Computed properties of CsNbSe3 (Pm-3m)

CsNbSe3 was derived from CsSbO3 (Pm-3m; itself a randomly generated crystal) by replacing Sb by Nb, then replacing O by Se.

We optimised the atoms and lattice with plane-wave r2SCAN in VASP, keeping the symmetry. For comparison we relaxed it with PBEsol (ABINIT), the machine-learned potential SevenNet-0 and LDA (Quantum ESPRESSO).

Computing times, on virtual CPUs of a shared Intel Xeon server
Method | k-points | One run
r2SCAN (VASP) | 7×7×7 | not given
r2SCAN (GPAW) | 7×7×7 | 4.1 min on 6 CPUs
PBEsol (ABINIT) | 7×7×7 | not given
LDA (Quantum ESPRESSO) | 7×7×7 | not given
HSEsol (VASP) | 4×4×4 | not given
SevenNet-0 | n/a | under 1 s on 1 CPU
One run is the wall time to compute the 5-atom cell from scratch, at fixed geometry with those k-points, plus any analysis of its bands, orbitals and charges, which differs between methods.

A machine-learned potential finds that this structure, once disturbed, distorts and gains at least 101 meV per atom. The density of states is a broadened average over interpolated bands, and can be 20% or more from the value at the Fermi level itself.

Cubic, Pm-3m (No. 221), with a = 5.160 Å
Se 3c (0, 1/2, 1/2)
Nb 1b (1/2, 1/2, 1/2)
Cs 1a (0, 0, 0)

At 0 K, local-orbital vdW-DF-cx in the program SIESTA finds no imaginary vibration at the zone centre, though SevenNet-0 finds it unstable, with imaginary vibration at the zone centre (down to 144i cm⁻¹).

Property | Method and value
Formation energy (eV/atom) | r2SCAN gives −0.967, PBEsol gives −0.821, SevenNet-0 gives −0.756, LDA gives −0.859
Volume per atom (Å³) | r2SCAN gives 27.48, PBEsol gives 26.51, SevenNet-0 gives 28.33, LDA gives 25.80
Bulk modulus (GPa) | SevenNet-0 gives 57
Density of states at E_F (states/eV per atom) | r2SCAN gives 0.44, PBEsol gives 0.46, LDA gives 0.44
Shear modulus (GPa) | SevenNet-0 gives 22
Debye temperature from elasticity (K) | SevenNet-0 gives 221
Highest phonon at Γ (cm⁻¹) | SevenNet-0 gives 115

It has no band gap in r2SCAN, and the states at the Fermi level are mainly Se p and Nb d. Local-orbital vdW-DF-cx in the program SIESTA disagrees on the highest TO phonon at Γ, giving 192 cm⁻¹.